Relaxed structures: P42/mnm CoF2(100) on Pbcn AlTaO4(010)

3 cells of CoF2(100) on 2 of AlTaO4(010), with [010] along [100]; the film is strained by −0.4% and −3.6% in the plane and +3.1% along its normal. The learned potential PET-MAD placed the film on the substrate, for up to three pairs of terminations. DFT then relaxed up to 6 Å on each side of the interface, with the rest of the substrate held and the rest of the film rigid, and the same atoms of each slab alone.

The strained slab of P42/mnm CoF2(100) alone (24 Co and 48 F atoms), relaxed in r2SCAN+rVV10:
72
Lattice="4.4625 0 0 0 9.4976 0 0 0 32" pbc="T T F"
F 1.009 1.966 6.633
F 1.01 5.132 6.633
F 1.008 8.298 6.635
Co 1.647 0.383 7.575
Co 1.647 3.549 7.576
Co 1.647 6.715 7.576
F 2.71 1.968 8.431
F 2.71 5.133 8.431
F 2.71 8.299 8.431
F 0.44 0.385 9.164
F 0.439 3.551 9.164
F 0.438 6.717 9.163
Co 3.923 1.968 10.013
Co 3.922 5.134 10.013
Co 3.922 8.3 10.013
F 2.978 0.386 10.895
F 2.978 3.55 10.895
F 2.978 6.718 10.895
F 0.75 1.969 11.529
F 0.75 5.135 11.529
F 0.75 8.3 11.529
Co 1.683 0.386 12.417
Co 1.683 3.552 12.417
Co 1.683 6.718 12.417
F 2.577 1.972 13.34
F 2.577 5.138 13.34
F 2.577 8.304 13.34
F 0.346 0.392 13.884
F 0.346 3.558 13.884
F 0.346 6.724 13.884
Co 3.917 1.971 14.806
Co 3.917 5.137 14.806
Co 3.917 8.302 14.806
F 3.026 0.383 15.731
F 3.026 3.548 15.731
F 3.026 6.714 15.731
F 0.794 1.964 16.269
F 0.794 5.13 16.269
F 0.794 8.296 16.269
Co 1.683 0.386 17.195
Co 1.683 3.552 17.195
Co 1.683 6.718 17.195
F 2.577 1.972 18.117
F 2.577 5.138 18.117
F 2.577 8.304 18.117
F 0.346 0.392 18.662
F 0.346 3.558 18.662
F 0.346 6.724 18.662
Co 3.917 1.971 19.583
Co 3.917 5.137 19.583
Co 3.917 8.302 19.583
F 2.979 0.386 20.474
F 2.979 3.552 20.474
F 2.979 6.718 20.474
F 0.745 1.968 21.107
F 0.745 5.133 21.107
F 0.745 8.299 21.107
Co 1.687 0.385 21.991
Co 1.687 3.551 21.991
Co 1.687 6.717 21.991
F 2.674 1.968 22.836
F 2.674 5.134 22.836
F 2.674 8.299 22.836
F 0.491 0.388 23.578
F 0.491 3.553 23.578
F 0.491 6.719 23.578
Co 3.872 1.965 24.422
Co 3.872 5.131 24.422
Co 3.872 8.297 24.422
F 3.254 0.382 25.363
F 3.254 3.548 25.363
F 3.254 6.713 25.363
